Relaxed surfaces of Sc4As3Se (Cmmm)

Miller indices refer to the conventional cell with roughly a = 7.8 Å, b = 11.0 Å, c = 3.9 Å. A slab's termination, or an adsorbate's site, needn't be the most stable one. Unless it was free, the lattice is the bulk crystal's, which may come from another functional.

A (010) slab (6 As, 8 Sc and 2 Se atoms), relaxed in RPBE with the first 8 atoms held:
16
Lattice="3.9094 0 0 0 7.8412 0 0 0 23.233" pbc="T T F"
As 0 1.952 6.146
As 0 5.889 6.146
Sc 1.955 0 6.343
Sc 1.955 3.921 6.358
Se 1.955 0 9.002
Sc 0 2.024 9.002
As 1.955 3.921 9.002
Sc 0 5.817 9.002
As 0 1.96 11.727
As 0 5.881 11.727
Sc 1.955 0 11.825
Sc 1.955 3.921 11.759
Sc 0 1.877 14.341
Sc 0 5.965 14.341
As 1.955 0 14.693
Se 1.955 3.921 14.673

A (010) slab with H added as an adsorbate (12 As, 1 H, 16 Sc and 4 Se atoms), relaxed in RPBE with the first 16 atoms held:
33
Lattice="7.8187 0 0 0 7.8412 0 0 0 23.233" pbc="T T F"
As 0 1.952 6.146
As 3.909 1.952 6.146
As 0 5.889 6.146
As 3.909 5.889 6.146
Sc 1.955 0 6.343
Sc 5.864 0 6.343
Sc 1.955 3.921 6.358
Sc 5.864 3.921 6.358
Se 1.955 0 9.002
Se 5.864 0 9.002
Sc 0 2.024 9.002
Sc 3.909 2.024 9.002
As 1.955 3.921 9.002
As 5.864 3.921 9.002
Sc 0 5.817 9.002
Sc 3.909 5.817 9.002
As 0 1.955 11.733
As 0 5.882 11.706
As 3.909 5.88 11.733
Sc 1.969 0.011 11.83
Sc 5.849 0.011 11.83
As 3.909 1.96 11.773
Sc 1.968 3.904 11.77
Sc 5.851 3.904 11.77
Sc 0 5.933 14.322
Sc 0 1.864 14.361
Sc 3.909 5.946 14.361
Sc 3.909 1.887 14.63
Se 1.921 3.941 14.625
Se 5.898 3.941 14.625
As 1.931 7.804 14.666
As 5.887 7.804 14.666
H 3.909 2.161 16.45

A (010) slab with H added as an adsorbate (12 As, 1 H, 16 Sc and 4 Se atoms), relaxed in RPBE with the first 16 atoms held:
33
Lattice="7.8187 0 0 0 7.8412 0 0 0 23.233" pbc="T T F"
As 1.955 0 6.032
As 5.864 0 6.032
Se 1.955 3.921 6.045
Se 5.864 3.921 6.045
Sc 0 1.88 6.361
Sc 3.909 1.88 6.361
Sc 0 5.961 6.361
Sc 3.909 5.961 6.361
Sc 1.955 0 8.928
Sc 5.864 0 8.928
As 0 1.96 8.965
As 3.909 1.96 8.965
Sc 1.955 3.921 9.002
Sc 5.864 3.921 9.002
As 0 5.881 8.965
As 3.909 5.881 8.965
Se 5.87 0.001 11.693
Sc 0.023 2.027 11.709
As 1.957 3.925 11.696
As 5.872 3.918 11.709
Sc 3.919 5.815 11.729
Sc 7.813 5.816 11.74
Se 1.959 7.84 11.68
Sc 3.912 2.027 11.753
Sc 1.969 3.945 14.323
Sc 1.973 7.821 14.324
Sc 5.813 4.009 14.351
Sc 5.808 7.76 14.353
As 3.923 1.953 14.598
As 7.68 1.958 14.578
As 0.001 5.896 14.606
As 3.866 5.892 14.607
H 1.272 1.936 15.384

A (010) slab with OH added as an adsorbate (12 As, 1 H, 1 O, 16 Sc and 4 Se atoms), relaxed in RPBE with the first 16 atoms held:
34
Lattice="7.8187 0 0 0 7.8412 0 0 0 23.233" pbc="T T F"
As 0 1.952 6.146
As 3.909 1.952 6.146
As 0 5.889 6.146
As 3.909 5.889 6.146
Sc 1.955 0 6.343
Sc 5.864 0 6.343
Sc 1.955 3.921 6.358
Sc 5.864 3.921 6.358
Se 1.955 0 9.002
Se 5.864 0 9.002
Sc 0 2.024 9.002
Sc 3.909 2.024 9.002
As 1.955 3.921 9.002
As 5.864 3.921 9.002
Sc 0 5.817 9.002
Sc 3.909 5.817 9.002
As 3.911 1.958 11.728
As 0.001 5.883 11.727
As 3.911 5.886 11.703
Sc 1.932 0.024 11.83
Sc 5.89 0.024 11.83
As 0.002 1.964 11.813
Sc 1.938 3.902 11.761
Sc 5.884 3.902 11.761
Sc 3.912 1.865 14.346
Sc 0.003 5.946 14.344
Sc 3.913 5.946 14.314
Se 1.997 3.95 14.62
Se 5.827 3.95 14.621
As 1.986 7.801 14.659
As 5.84 7.802 14.661
Sc 0.004 1.892 14.893
O 0.003 2.017 16.77
H 7.751 1.572 17.622

A (010) slab with OH added as an adsorbate (12 As, 1 H, 1 O, 16 Sc and 4 Se atoms), relaxed in RPBE with the first 16 atoms held:
34
Lattice="7.8187 0 0 0 7.8412 0 0 0 23.233" pbc="T T F"
As 1.955 0 6.032
As 5.864 0 6.032
Se 1.955 3.921 6.045
Se 5.864 3.921 6.045
Sc 0 1.88 6.361
Sc 3.909 1.88 6.361
Sc 0 5.961 6.361
Sc 3.909 5.961 6.361
Sc 1.955 0 8.928
Sc 5.864 0 8.928
As 0 1.96 8.965
As 3.909 1.96 8.965
Sc 1.955 3.921 9.002
Sc 5.864 3.921 9.002
As 0 5.881 8.965
As 3.909 5.881 8.965
Se 1.952 -0.001 11.72
Se 5.862 0 11.687
As 1.952 3.92 11.704
As 5.862 3.92 11.686
Sc 0.016 2.004 11.771
Sc 3.889 2.005 11.77
Sc 0.015 5.837 11.77
Sc 3.889 5.836 11.769
Sc 5.856 0 14.37
Sc 1.951 3.922 14.366
Sc 5.857 3.922 14.358
As 3.927 1.975 14.547
As 3.926 5.869 14.546
As 7.789 5.868 14.547
As 7.79 1.974 14.551
Sc 1.945 0.005 15.038
O 1.934 0.009 16.904
H 1.603 0.235 17.78

A (010) slab (12 As, 16 Sc and 4 Se atoms), relaxed in RPBE with the first 16 atoms held:
32
Lattice="7.8187 0 0 0 7.8412 0 0 0 23.233" pbc="T T F"
As 0 1.952 6.146
As 3.909 1.952 6.146
As 0 5.889 6.146
As 3.909 5.889 6.146
Sc 1.955 0 6.343
Sc 5.864 0 6.343
Sc 1.955 3.921 6.358
Sc 5.864 3.921 6.358
Se 1.955 0 9.002
Se 5.864 0 9.002
Sc 0 2.024 9.002
Sc 3.909 2.024 9.002
As 1.955 3.921 9.002
As 5.864 3.921 9.002
Sc 0 5.817 9.002
Sc 3.909 5.817 9.002
As 0 1.961 11.728
As 3.909 1.961 11.728
As 0 5.881 11.728
As 3.909 5.881 11.728
Sc 1.955 0.001 11.824
Sc 5.864 0.001 11.824
Sc 1.954 3.921 11.764
Sc 5.864 3.921 11.764
Sc 0 1.879 14.341
Sc 3.909 1.879 14.341
Sc 0 5.963 14.341
Sc 3.909 5.962 14.341
As 1.955 0 14.693
As 5.864 0 14.693
Se 1.954 3.921 14.676
Se 5.864 3.921 14.676

A (010) slab with N added as an adsorbate (12 As, 1 N, 16 Sc and 4 Se atoms), relaxed in RPBE with the first 16 atoms held:
33
Lattice="7.8187 0 0 0 7.8412 0 0 0 23.233" pbc="T T F"
As 0 1.952 6.146
As 3.909 1.952 6.146
As 0 5.889 6.146
As 3.909 5.889 6.146
Sc 1.955 0 6.343
Sc 5.864 0 6.343
Sc 1.955 3.921 6.358
Sc 5.864 3.921 6.358
Se 1.955 0 9.002
Se 5.864 0 9.002
Sc 0 2.024 9.002
Sc 3.909 2.024 9.002
As 1.955 3.921 9.002
As 5.864 3.921 9.002
Sc 0 5.817 9.002
Sc 3.909 5.817 9.002
As 3.933 5.897 11.706
As 7.795 5.897 11.706
Sc 1.955 0.002 11.802
Sc 5.864 0.044 11.839
As 0.019 1.963 11.781
As 3.89 1.963 11.781
Sc 1.955 3.946 11.753
Sc 5.864 3.894 11.755
Sc 4.071 5.926 14.323
Sc 7.657 5.926 14.323
Sc 0.203 1.877 14.517
Sc 3.706 1.877 14.517
Se 1.955 4.189 14.528
As 5.864 0.056 14.722
Se 5.864 3.881 14.701
As 1.955 7.522 14.731
N 1.955 1.446 15.436

A (010) slab with N added as an adsorbate (12 As, 1 N, 16 Sc and 4 Se atoms), relaxed in RPBE with the first 16 atoms held:
33
Lattice="7.8187 0 0 0 7.8412 0 0 0 23.233" pbc="T T F"
As 0 1.952 6.146
As 3.909 1.952 6.146
As 0 5.889 6.146
As 3.909 5.889 6.146
Sc 1.955 0 6.343
Sc 5.864 0 6.343
Sc 1.955 3.921 6.358
Sc 5.864 3.921 6.358
Se 1.955 0 9.002
Se 5.864 0 9.002
Sc 0 2.024 9.002
Sc 3.909 2.024 9.002
As 1.955 3.921 9.002
As 5.864 3.921 9.002
Sc 0 5.817 9.002
Sc 3.909 5.817 9.002
As 3.909 1.978 11.719
As 3.909 5.864 11.719
Sc 1.967 0 11.829
Sc 5.852 0 11.829
As 0 1.95 11.754
Sc 1.931 3.921 11.758
Sc 5.887 3.921 11.758
As 0 5.892 11.754
Sc 3.909 1.992 14.342
Sc 3.909 5.852 14.341
Sc 0 1.774 14.471
Sc 0 6.067 14.47
As 2.155 0.001 14.657
As 5.664 0.001 14.657
Se 1.935 3.922 14.691
Se 5.884 3.922 14.691
N 0 0 15.395

A (010) slab with AsSc2Se beyond the crystal's formula (7 As, 10 Sc and 3 Se atoms), relaxed in r2SCAN:
20
Lattice="3.869 0 0 0 7.7405 0 0 0 25.8257" pbc="T T F"
Se 1.934 0 7.323
As 1.934 3.87 7.314
Sc 0 2.011 7.625
Sc 0 5.729 7.625
Sc 1.934 0 10.218
As 0 1.935 10.206
Sc 1.934 3.87 10.16
As 0 5.806 10.206
As 1.934 0 12.913
Sc 0 1.874 12.913
Se 1.934 3.87 12.913
Sc 0 5.866 12.913
Sc 1.934 0 15.608
As 0 1.935 15.62
As 0 5.806 15.62
Sc 1.934 3.87 15.665
Sc 0 2.011 18.2
Sc 0 5.729 18.2
Se 1.934 0 18.503
As 1.934 3.87 18.511

A (010) slab with Se2 beyond the crystal's formula (12 As, 16 Sc and 6 Se atoms), relaxed in r2SCAN:
34
Lattice="3.869 0 0 0 15.4811 0 0 0 25.8257" pbc="T T F"
Se 1.934 0.15 7.41
As 1.934 3.87 7.364
Se 1.934 7.59 7.41
Sc 0 1.946 7.57
Sc 0 5.795 7.57
Sc 1.934 7.825 10.03
Sc 1.934 15.396 10.03
Sc 1.934 3.87 10.076
As 0 1.925 10.232
As 0 5.815 10.232
As 0 9.746 10.154
As 0 13.475 10.154
Sc 1.934 11.611 10.297
As 1.934 0 12.913
Sc 0 1.846 12.935
Se 1.934 3.87 12.862
Sc 0 5.895 12.935
As 1.934 7.741 12.913
Sc 0 9.586 12.89
Sc 0 13.635 12.89
Se 1.934 11.611 12.964
Sc 1.934 3.87 15.529
As 0 9.666 15.594
As 0 13.556 15.594
As 0 2.006 15.672
As 0 5.735 15.672
Sc 1.934 11.611 15.75
Sc 1.934 0.085 15.796
Sc 1.934 7.656 15.796
Sc 0 9.687 18.256
Sc 0 13.535 18.256
Se 1.934 7.891 18.416
Se 1.934 15.331 18.416
As 1.934 11.611 18.461
